Relaxed structures: Fm-3m Al(110) on Cmc21 Ag5SbS4(010)

6 cells of Al(110) on 1 of Ag5SbS4(010), with [001] along [100]; the film is strained by +1.7% and −2.1% in the plane and +0.7% along its normal. The learned potential PET-MAD placed the film on the substrate, for up to three pairs of terminations. DFT then relaxed up to 6 Å on each side of the interface, with the rest of the substrate held and the rest of the film rigid, and the same atoms of each slab alone.

The interface (Ag40Al54S32Sb8), relaxed in r2SCAN+rVV10:
134
Lattice="7.7867 0 0 0 8.5809 0 0 0 50.4" pbc="T T F"
S 1.813 5.192 6.695
S 5.956 5.189 6.707
Sb 7.779 3.807 7.441
Ag 3.875 4.402 7.902
Ag 1.422 7.134 8.14
Ag 6.361 7.132 8.143
S 7.785 0.291 9.344
Ag 2.388 1.204 9.28
Ag 5.392 1.193 9.279
S 3.89 7.453 9.288
S 7.784 4.599 9.846
S 3.894 3.061 9.984
Ag 2.436 5.645 10.384
Ag 5.348 5.655 10.392
Ag 6.367 3.009 11.245
Ag 1.413 3.012 11.252
Ag 3.892 8.3 11.647
Sb 7.786 7.984 11.729
S 1.805 0.867 12.53
S 5.982 0.867 12.53
S 2.088 5.157 12.925
S 5.699 5.157 12.925
Sb 3.893 3.683 13.697
Ag 0 4.242 14.024
Ag 2.474 7.235 14.285
Ag 5.313 7.235 14.285
Ag 1.484 1.396 15.043
Ag 6.303 1.396 15.043
S 0 7.349 15.415
S 3.893 0.312 15.618
S 3.893 4.603 15.996
S 0 3.059 16.199
Ag 1.484 5.687 16.571
Ag 6.303 5.687 16.571
Ag 2.474 2.945 17.329
Ag 5.313 2.945 17.329
Ag 0 8.533 17.59
Sb 3.893 7.973 17.917
S 2.088 0.867 18.689
S 5.699 0.867 18.689
S 1.805 5.157 19.084
S 5.982 5.157 19.084
Sb 0 3.683 19.856
Ag 3.893 4.242 20.183
Ag 1.42 7.235 20.444
Ag 6.367 7.235 20.444
Ag 2.409 1.396 21.203
Ag 5.377 1.396 21.203
S 3.893 7.349 21.575
S 0 0.312 21.777
S 0 4.603 22.156
S 3.893 3.059 22.358
Ag 2.409 5.687 22.73
Ag 5.377 5.687 22.73
Ag 1.42 2.945 23.489
Ag 6.367 2.945 23.489
Ag 3.893 8.533 23.749
Sb 0 7.973 24.076
S 1.805 0.867 24.848
S 5.982 0.867 24.848
S 2.088 5.157 25.244
S 5.699 5.157 25.244
Sb 3.843 3.638 26.012
Ag 7.764 4.087 25.977
Ag 5.327 7.004 26.763
Ag 2.487 6.768 27.239
Ag 6.472 1.036 27.329
Ag 2.052 1.059 27.366
S 0.371 2.859 28.103
S 0.08 7.167 28.135
S 4.201 0.029 28.24
S 3.681 4.391 28.333
Ag 5.886 3.527 28.63
Ag 0.284 0.6 29.665
Ag 6.73 5.873 30
Ag 1.61 6.783 30.143
Ag 1.232 4.074 30.151
Sb 4.319 7.212 30.411
S 6.042 1.678 30.818
S 2.361 1.517 30.883
Al 5.748 0.003 32.371
Al 1.854 5.588 32.393
Al 5.888 5.62 32.446
Al 1.98 8.437 32.411
Al 1.882 2.911 32.574
Al 5.871 2.968 32.595
Al 7.746 7.139 33.749
Al 3.873 4.245 33.85
Al 3.889 7.052 33.821
Al 0.004 1.352 33.946
Al 3.911 1.382 33.949
Al 7.771 4.261 33.936
Al 1.952 2.775 35.319
Al 5.836 2.771 35.343
Al 1.941 5.65 35.287
Al 5.822 5.652 35.296
Al 1.955 8.492 35.267
Al 5.821 8.489 35.28
Al 7.777 7.05 36.623
Al 0.006 1.328 36.666
Al 3.889 1.325 36.679
Al 0.001 4.212 36.676
Al 3.886 4.192 36.663
Al 3.885 7.05 36.66
Al 1.941 2.75 38.084
Al 5.835 2.75 38.084
Al 1.941 5.611 38.084
Al 5.835 5.611 38.084
Al 1.941 8.471 38.084
Al 5.835 8.471 38.084
Al 3.886 1.317 39.523
Al 7.78 1.317 39.523
Al 3.886 4.177 39.523
Al 7.78 4.177 39.523
Al 3.886 7.038 39.523
Al 7.78 7.038 39.523
Al 1.942 2.744 40.907
Al 5.835 2.744 40.907
Al 1.942 5.604 40.907
Al 5.835 5.604 40.907
Al 1.942 8.465 40.907
Al 5.835 8.465 40.907
Al 3.889 1.308 42.377
Al 7.782 1.308 42.377
Al 3.889 4.168 42.377
Al 7.782 4.168 42.377
Al 3.889 7.028 42.377
Al 7.782 7.028 42.377
Al 1.943 2.736 43.71
Al 5.836 2.736 43.71
Al 1.943 5.597 43.71
Al 5.836 5.597 43.71
Al 1.943 8.457 43.71
Al 5.836 8.457 43.71

The strained slab of Fm-3m Al(110) alone (Al54), relaxed in r2SCAN+rVV10:
54
Lattice="7.7867 0 0 0 8.5809 0 0 0 25.6" pbc="T T F"
Al 1.938 2.794 7.186
Al 5.831 2.794 7.186
Al 1.938 5.654 7.186
Al 5.831 5.654 7.186
Al 1.938 8.514 7.186
Al 5.831 8.514 7.186
Al 3.885 1.363 8.528
Al 7.778 1.363 8.528
Al 3.885 4.223 8.528
Al 7.778 4.223 8.528
Al 3.885 7.083 8.528
Al 7.778 7.083 8.528
Al 1.938 2.792 9.985
Al 5.831 2.792 9.985
Al 1.938 5.653 9.985
Al 5.831 5.653 9.985
Al 1.938 8.513 9.985
Al 5.831 8.513 9.985
Al 3.885 1.361 11.323
Al 7.778 1.361 11.323
Al 3.885 4.221 11.323
Al 7.778 4.221 11.323
Al 3.885 7.082 11.323
Al 7.778 7.082 11.323
Al 1.938 2.791 12.793
Al 5.831 2.791 12.793
Al 1.938 5.651 12.793
Al 5.831 5.651 12.793
Al 1.938 8.512 12.793
Al 5.831 8.512 12.793
Al 3.883 1.358 14.232
Al 7.776 1.358 14.232
Al 3.883 4.218 14.232
Al 7.776 4.218 14.232
Al 3.883 7.078 14.232
Al 7.776 7.078 14.232
Al 1.938 2.785 15.616
Al 5.832 2.785 15.616
Al 1.938 5.645 15.616
Al 5.832 5.645 15.616
Al 1.938 8.505 15.616
Al 5.832 8.505 15.616
Al 3.885 1.349 17.086
Al 7.778 1.349 17.086
Al 3.885 4.209 17.086
Al 7.778 4.209 17.086
Al 3.885 7.069 17.086
Al 7.778 7.069 17.086
Al 1.939 2.777 18.419
Al 5.832 2.777 18.419
Al 1.939 5.638 18.419
Al 5.832 5.638 18.419
Al 1.939 8.498 18.419
Al 5.832 8.498 18.419
